Relaxed point defects in Hf3InN (Cmcm)

Each is one defect in a periodic cell, named by the atoms that it adds and removes. Nearby atoms may have rearranged, and its site needn't be the most stable one. Unless it was free, the lattice is the bulk crystal's, which may come from another functional.

Nb in place of one Hf atom (Hf35In12N12Nb), relaxed in r2SCAN:
60
Lattice="-9.9741 0 0 4.9871 5.876 9.0576 0 23.504 18.1152" pbc="T T T"
In -4.987 2.906 2.269
Hf -6.654 4.432 4.203
Hf -3.32 4.432 4.203
Hf 0 4.437 4.224
N -8.308 5.874 4.533
N -4.987 5.869 4.53
N -1.667 5.874 4.533
Hf -4.987 5.476 6.797
Hf -1.664 5.473 6.798
Hf 1.664 5.473 6.798
Hf -3.326 7.325 8.739
Hf 0 7.324 8.731
Hf 3.326 7.325 8.739
N -4.987 5.887 9.064
N -1.662 5.885 9.061
N 1.662 5.885 9.061
N 0 11.739 9.055
Hf -8.304 10.296 9.375
Hf -1.67 10.296 9.375
Nb -4.987 10.387 9.36
In -3.369 8.801 11.307
In 3.369 8.801 11.307
Hf -6.637 12.13 11.317
Hf -3.337 12.13 11.317
Hf 0 12.143 11.32
In -8.308 14.641 11.322
In -4.987 14.645 11.316
In -1.666 14.641 11.322
Hf -6.647 16.194 13.255
Hf -3.327 16.194 13.255
Hf 0 16.194 13.254
N -8.311 17.625 13.586
N -4.987 17.627 13.591
N -1.664 17.625 13.586
Hf -4.987 13.184 13.903
Hf -1.661 13.182 13.912
Hf 1.661 13.182 13.912
In -3.323 14.719 15.838
In 3.323 14.719 15.838
Hf -4.987 17.212 15.849
In 0 14.732 15.869
Hf -1.654 17.205 15.856
Hf 1.654 17.205 15.856
Hf 0 19.031 17.794
Hf -3.323 19.059 17.79
Hf 3.323 19.059 17.79
N -1.684 17.644 18.105
N 1.684 17.644 18.105
Hf -8.307 22.075 18.441
Hf -1.667 22.075 18.441
Hf -4.987 22.078 18.453
Hf -6.662 23.934 20.381
Hf -3.312 23.934 20.381
Hf 0 23.897 20.386
Hf -4.987 24.937 22.975
Hf -1.664 24.941 22.972
Hf 1.664 24.941 22.972
In -3.328 26.482 24.913
In 0 26.48 24.919
In 3.328 26.482 24.913

Nb in place of one In atom (Hf36In11N12Nb), relaxed in r2SCAN:
60
Lattice="-9.9741 0 0 4.9871 5.876 9.0576 0 23.504 18.1152" pbc="T T T"
In -8.296 2.922 2.266
In -4.983 2.909 2.266
In -1.67 2.922 2.266
Hf -6.63 4.434 4.211
Hf -3.336 4.434 4.211
Hf 0.004 4.383 4.261
N -8.318 5.844 4.536
N -1.648 5.844 4.536
Hf -4.983 5.519 6.773
Hf -1.661 5.472 6.804
Hf 1.669 5.472 6.804
Hf -3.307 7.333 8.719
Hf 0.004 7.314 8.737
Hf 3.316 7.333 8.718
N -4.983 5.924 9.035
N -6.635 11.72 9.053
N -3.331 11.721 9.054
Hf -4.983 10.259 9.328
Hf -8.323 10.31 9.378
Hf -1.643 10.31 9.378
Hf -6.609 12.111 11.324
Hf -3.357 12.11 11.324
Hf 0.004 12.213 11.323
Nb -4.982 14.532 11.323
In -8.204 14.642 11.323
In -1.762 14.642 11.323
Hf -6.583 16.201 13.202
Hf -3.383 16.2 13.203
Hf 0.004 16.189 13.211
N 0.004 11.779 13.57
Hf -4.983 13.195 13.824
Hf -1.684 13.192 13.888
Hf 1.692 13.192 13.888
In -3.343 14.743 15.831
In 0.004 14.718 15.806
In 3.351 14.743 15.831
Hf -1.661 17.224 15.843
Hf 1.669 17.224 15.843
Hf -4.983 17.271 15.874
In -4.983 20.594 15.898
Hf -3.295 19.068 17.817
Hf 3.303 19.068 17.816
Hf 0.004 19.071 17.881
N -4.983 17.655 18.134
N -6.642 23.508 18.128
N -3.324 23.509 18.128
Hf -4.983 22.065 18.493
Hf -1.596 22.077 18.502
Hf 1.604 22.077 18.502
Hf -6.646 23.922 20.381
Hf -3.32 23.923 20.381
Hf 0.004 23.956 20.381
N -3.324 23.509 22.634
N 3.332 23.508 22.634
N 0.004 23.552 22.669
Hf -4.983 24.942 22.968
Hf -1.672 24.961 22.986
Hf 1.68 24.961 22.986
In -3.343 26.495 24.931
In 3.351 26.495 24.931

Nb in place of one N atom (Hf36In12N11Nb), relaxed in r2SCAN:
60
Lattice="-9.9741 0 0 4.9871 5.876 9.0576 0 23.504 18.1152" pbc="T T T"
In -8.336 2.818 2.213
In -1.63 2.819 2.214
In -4.983 2.873 2.234
Hf -6.638 4.412 4.174
Hf -3.328 4.412 4.174
Hf 0.004 4.363 4.174
N -8.3 5.823 4.508
N -1.666 5.823 4.508
Hf -1.604 5.362 6.738
Hf 1.613 5.363 6.738
Hf -4.983 5.577 6.807
Hf -2.904 7.444 8.463
Hf 2.913 7.445 8.465
Hf 0.004 7.291 8.687
N -6.652 11.74 9.067
N -3.313 11.74 9.067
N 0.004 11.779 9.096
Nb -4.982 6.804 9.429
Hf -8.32 10.321 9.391
Hf -4.983 10.298 9.366
Hf -1.646 10.321 9.391
Hf -6.624 12.14 11.318
Hf -3.341 12.14 11.318
Hf 0.004 12.179 11.323
In -8.272 14.635 11.33
In -1.694 14.636 11.33
In -4.983 14.667 11.338
Hf 0.004 16.17 13.237
Hf -6.704 16.177 13.294
Hf -3.262 16.177 13.294
N 0.004 11.748 13.567
N -8.323 17.619 13.608
N -1.643 17.619 13.608
N -4.983 17.602 13.794
Hf -4.983 13.09 13.895
Hf -1.691 13.18 13.907
Hf 1.7 13.18 13.908
In -3.491 14.832 15.741
In 3.501 14.833 15.741
In 0.004 14.682 15.822
Hf -1.636 17.17 15.87
Hf 1.644 17.17 15.87
Hf -4.983 17.324 15.92
In -4.983 20.542 15.858
Hf 0.004 19.042 17.804
Hf -3.292 19.088 17.791
Hf 3.3 19.088 17.791
N -6.57 23.426 18.104
N -3.395 23.427 18.105
Hf -8.268 22.096 18.431
Hf -1.697 22.095 18.431
Hf -4.983 21.991 18.462
Hf -6.625 23.888 20.389
Hf -3.341 23.888 20.389
Hf 0.003 23.759 20.762
Hf -4.983 24.923 22.952
Hf -1.707 24.948 23.006
Hf 1.715 24.948 23.006
In -3.389 26.483 24.912
In 3.397 26.483 24.912
